Relaxed point defects in BaAgIn4 (Cmcm)

Each is one defect in a periodic cell, named by the atoms that it adds and removes. Nearby atoms may have rearranged, and its site needn't be the most stable one. Unless it was free, the lattice is the bulk crystal's, which may come from another functional.

One interstitial H atom (Ag6Ba6HIn24), relaxed in r2SCAN with the lattice free:
37
Lattice="-0.0005 -0.3337 7.7897 7.1557 -9.3925 8.1766 7.1619 8.7298 7.4023" pbc="T T T"
In 0.056 -0.026 0.103
Ba 2.363 1.798 5.617
Ag 4.718 4.631 5.609
In 1.978 -1.651 5.937
In 4.719 -3.589 7.541
In 4.715 -0.432 7.762
In 4.719 3.027 7.984
In 7.126 -6.242 8.456
In 2.624 0.881 9.549
In 6.816 0.884 9.543
Ag 7.088 3.702 9.493
Ag 4.715 -5.348 9.821
Ba 2.36 -2.606 9.982
Ba 7.072 -2.602 9.986
In 9.34 -0.065 11.01
In 4.719 2.815 11.024
In 9.468 2.99 11.075
In 7.256 -9.125 11.399
In 7.124 -6.071 11.461
In 7.167 5.051 11.976
In 4.713 -4.156 12.375
In 9.428 -3.999 12.36
In 4.712 -1.096 12.462
Ba 11.878 1.369 13.374
Ba 7.073 1.462 13.407
Ag 9.497 4.259 13.614
In 7.432 -1.989 13.748
Ag 7.099 -4.807 13.997
In 11.876 -2.014 14.395
In 7.047 5.044 15.006
In 9.544 -4.016 15.393
In 9.381 -0.691 15.68
In 9.465 2.483 15.858
In 11.877 0.608 17.262
Ag 9.505 -5.694 17.67
Ba 11.877 -2.836 18.019
H 11.881 -1.536 20.509
